Relaxed crystal structures

MgZr4O9 (C2/m), relaxed in r2SCAN:
{"group": "C2/m", "cell": {"a": 32.286, "b": 3.423, "c": 5.978, "beta": 91.38}, "sites": [["Mg", "2a", 0, 0, 0], ["Mg", "2d", 0, 0.5, 0.5], ["Zr", "4i", 0.0793, 0, 0.679], ["Zr", "4i", 0.1874, 0, 0.3978], ["Zr", "4i", 0.2937, 0, 0.1156], ["Zr", "4i", 0.4003, 0, 0.8212], ["O", "4i", 0.0169, 0, 0.7016], ["O", "4i", 0.0653, 0, 0.0602], ["O", "4i", 0.1226, 0, 0.3966], ["O", "4i", 0.179, 0, 0.7609], ["O", "4i", 0.2289, 0, 0.1201], ["O", "4i", 0.2857, 0, 0.4776], ["O", "4i", 0.3349, 0, 0.8364], ["O", "4i", 0.3946, 0, 0.1773], ["O", "4i", 0.4391, 0, 0.5491]]}

MgSe (Fm-3m), relaxed in r2SCAN:
{"group": "Fm-3m", "cell": {"a": 5.473}, "sites": [["Mg", "4a", 0, 0, 0], ["Se", "4b", 0.5, 0.5, 0.5]]}

Na2Mg(CO3)2 (R-3), relaxed in r2SCAN:
{"group": "R-3", "cell": {"a": 4.929, "c": 16.25}, "sites": [["Na", "6c", 0, 0, 0.1979], ["Mg", "3a", 0, 0, 0], ["C", "6c", 0, 0, 0.4097], ["O", "18f", 0.0432, 0.451, 0.2556]]}

Cs2MgH4 (I4/mmm), relaxed in r2SCAN:
{"group": "I4/mmm", "cell": {"a": 4.291, "c": 14.842}, "sites": [["Cs", "4e", 0, 0, 0.3535], ["Mg", "2a", 0, 0, 0], ["H", "4c", 0, 0.5, 0], ["H", "4e", 0, 0, 0.1305]]}

Y2MgSe4 (Fd-3m), relaxed in r2SCAN:
{"group": "Fd-3m", "origin": 2, "cell": {"a": 11.636}, "sites": [["Y", "16c", 0, 0, 0], ["Mg", "8b", 0.375, 0.375, 0.375], ["Se", "32e", 0.2457, 0.2457, 0.2457]]}

KNaMg2Si4O10F2 (C2/m), relaxed in r2SCAN:
{"group": "C2/m", "cell": {"a": 5.291, "b": 9.079, "c": 10.238, "beta": 101.25}, "sites": [["K", "2a", 0, 0, 0], ["Na", "2d", 0, 0.5, 0.5], ["Mg", "4h", 0, 0.1659, 0.5], ["Si", "8j", 0.0816, 0.33, 0.2259], ["O", "4i", 0.447, 0, 0.8307], ["O", "8j", 0.1407, 0.3187, 0.3833], ["O", "8j", 0.1909, 0.2473, 0.8403], ["F", "4i", 0.0945, 0, 0.3913]]}

SrMgF4 (Cmc21), relaxed in r2SCAN:
{"group": "Cmc2_1", "cell": {"a": 3.942, "b": 14.403, "c": 5.61}, "sites": [["Sr", "4a", 0, 0.1578, 0], ["Mg", "4a", 0, 0.4156, 0.0532], ["F", "4a", 0, 0.0844, 0.5743], ["F", "4a", 0, 0.2984, 0.2457], ["F", "4a", 0, 0.3384, 0.7684], ["F", "4a", 0, 0.4659, 0.3888]]}
